Relaxed point defects in SrSiO3 (P-1)

Each is one defect in a periodic cell, named by the atoms that it adds and removes. Nearby atoms may have rearranged, and its site needn't be the most stable one. Unless it was free, the lattice is the bulk crystal's, which may come from another functional.

N in place of one O atom (NO53Si18Sr18, charge +3), loosely relaxed in r2SCAN:
90
Lattice="-8.6823 -6.7409 -0.0149 -5.8219 3.2095 9.0742 -6.3274 3.5179 -9.1024" pbc="T T T"
O -15.697 -2.773 -7.923
O -10.436 -0.571 -7.858
O -13.523 -1.696 -6.781
O -8.69 1.132 -6.708
Si -14.939 -2.406 -6.485
Si -9.824 0.023 -6.436
Sr -13.346 0.652 -6.075
Sr -12.064 -3.581 -5.881
O -15.974 -1.341 -5.725
O -9.161 -1.295 -5.652
O -6.01 3.017 -5.598
O -10.942 0.637 -5.461
O -9.19 2.804 -3.734
O -11.01 -3.848 -3.608
O -14.09 0.452 -3.601
O -7.166 0.511 -3.566
O -12.932 -2.004 -3.439
Sr -6.756 2.925 -3.299
Sr -9.776 0.298 -3.238
Si -10.314 3.408 -2.8
Si -12.154 -3.261 -2.652
Si -13.922 -0.868 -2.719
Si -6.899 -0.799 -2.684
O -15.366 -1.537 -2.395
O -8.314 -1.513 -2.353
O -11.396 2.313 -2.356
O -4.556 2.338 -2.305
O -11.528 -2.581 -1.273
O -6.107 -0.436 -1.264
O -11.114 6.066 -1.306
O -13.179 -0.56 -1.249
N -9.642 3.859 -1.158
O -16.394 0.882 -0.774
O -8.586 3.07 -0.794
O -2.445 0.768 -0.726
O -8.967 -4.301 -0.589
O -9.622 0.724 -0.582
O -14.247 2.549 -0.627
Si -12.476 -1.695 -0.222
Si -5.501 -1.605 -0.216
Sr -6.567 -5.012 -0.063
Si -10.631 5.046 -0.096
Sr -9.118 -1.836 -0.035
Sr -12.067 1.551 -0.035
Sr -4.703 1.607 0.026
Sr -14.252 5.015 -0.005
Sr -15.808 -1.418 0.059
Si -15.382 1.72 0.134
Si -10.082 -5.17 0.161
Si -8.814 1.691 0.357
O -13.618 -2.591 0.464
O -6.68 -2.445 0.469
O -11.807 4.171 0.513
O -4.465 -0.851 0.743
O -18.271 -0.906 0.776
O -11.503 -0.891 0.761
O -7.468 1.076 1.01
O -10.987 -4.224 1.216
O -14.664 0.588 1.181
O -9.622 2.427 1.555
O -16.335 -2.483 2.189
O -9.363 -2.383 2.346
O -12.505 1.509 2.39
O -5.367 1.558 2.435
Si -10.412 -3.57 2.635
Si -6.849 0.975 2.619
Si -13.943 0.848 2.674
Si -8.727 3.213 2.757
Sr -13.958 -2.868 3.077
Sr -3.999 -0.424 3.103
Sr -12.164 3.798 3.095
Sr -11.059 -0.45 3.174
O -6.796 -0.441 3.345
O -13.765 -0.489 3.524
O -7.886 1.965 3.465
O -11.556 -2.998 3.604
O -9.751 3.886 3.775
O -9.851 -0.548 5.416
O -14.58 -3.095 5.534
O -4.677 1.208 5.634
O -11.719 1.325 5.618
Sr -10.445 -3.056 5.876
Sr -7.469 -0.632 5.885
Sr -14.4 -0.649 5.961
Sr -8.625 3.571 5.973
Si -10.995 0.033 6.384
Si -5.685 2.318 6.401
O -12.068 -1.14 6.635
O -7.096 1.636 6.744
O -10.422 0.651 7.809

N in place of one O atom (NO53Si18Sr18, charge +2, atomic moments summing to 0.8 μB), loosely relaxed in r2SCAN:
90
Lattice="-8.6823 -6.7409 -0.0149 -5.8219 3.2095 9.0742 -6.3274 3.5179 -9.1024" pbc="T T T"
O -15.714 -2.769 -7.911
O -10.43 -0.576 -7.859
O -13.541 -1.689 -6.77
O -8.695 1.139 -6.71
Si -14.956 -2.4 -6.474
Si -9.824 0.027 -6.437
Sr -12.09 -3.587 -5.876
O -15.997 -1.336 -5.72
O -9.155 -1.29 -5.653
O -6.034 3.023 -5.583
O -10.952 0.627 -5.467
O -9.195 2.775 -3.7
O -11.004 -3.847 -3.602
O -14.088 0.448 -3.606
O -7.165 0.497 -3.575
O -12.928 -2.006 -3.435
O -11.004 4.692 -3.432
Sr -6.764 2.913 -3.276
Sr -9.797 0.282 -3.233
Si -10.343 3.347 -2.769
Si -13.927 -0.872 -2.719
Si -6.905 -0.81 -2.688
Si -12.157 -3.267 -2.648
O -15.373 -1.535 -2.403
O -8.319 -1.527 -2.363
O -11.437 2.252 -2.384
O -4.555 2.326 -2.315
O -11.542 -2.591 -1.263
O -6.113 -0.445 -1.267
O -11.114 6.092 -1.305
O -13.188 -0.57 -1.247
N -9.642 3.861 -1.157
O -16.383 0.884 -0.779
O -2.444 0.77 -0.732
O -8.506 3.15 -0.739
O -8.964 -4.299 -0.581
O -9.568 0.731 -0.608
O -14.229 2.54 -0.616
Si -12.498 -1.708 -0.204
Si -5.504 -1.61 -0.21
Sr -6.568 -5.016 -0.056
Si -10.624 5.066 -0.096
Sr -9.138 -1.816 -0.036
Sr -12.035 1.525 -0.045
Sr -4.706 1.598 0.024
Sr -14.245 5.014 -0.004
Sr -15.82 -1.419 0.065
Si -15.371 1.713 0.136
Si -10.086 -5.166 0.159
Si -8.775 1.732 0.301
O -13.655 -2.614 0.445
O -6.687 -2.456 0.46
O -11.794 4.165 0.487
O -18.27 -0.886 0.78
O -11.534 -0.911 0.781
O -4.473 -0.854 0.754
O -7.418 1.144 0.981
O -10.993 -4.215 1.212
O -14.666 0.581 1.191
O -9.595 2.437 1.526
O -16.344 -2.44 2.229
O -9.366 -2.379 2.35
O -12.502 1.518 2.385
O -5.343 1.564 2.453
Si -10.421 -3.561 2.633
Si -6.836 0.997 2.597
Si -13.935 0.853 2.677
Si -8.731 3.222 2.745
Sr -7.025 -2.86 3.018
Sr -13.962 -2.851 3.059
Sr -4.007 -0.436 3.127
Sr -12.172 3.81 3.073
Sr -11.057 -0.44 3.161
O -6.808 -0.429 3.309
O -7.877 1.979 3.448
O -13.755 -0.478 3.537
O -11.562 -2.985 3.603
O -9.771 3.867 3.769
O -9.847 -0.548 5.416
O -14.563 -3.112 5.52
O -11.72 1.315 5.618
Sr -10.433 -3.052 5.873
Sr -7.454 -0.64 5.885
Sr -14.391 -0.667 5.975
Sr -8.613 3.573 5.959
Si -10.99 0.028 6.388
Si -5.679 2.309 6.404
O -12.061 -1.145 6.645
O -7.098 1.637 6.742
O -10.412 0.658 7.808
